Relaxed crystal structures

LuNi2Bi (F-43m), relaxed in r2SCAN:
{"group": "F-43m", "cell": {"a": 6.575}, "sites": [["Ni", "4a", 0, 0, 0], ["Ni", "4c", 0.25, 0.25, 0.25], ["Lu", "4b", 0.5, 0.5, 0.5], ["Bi", "4d", 0.75, 0.75, 0.75]]}
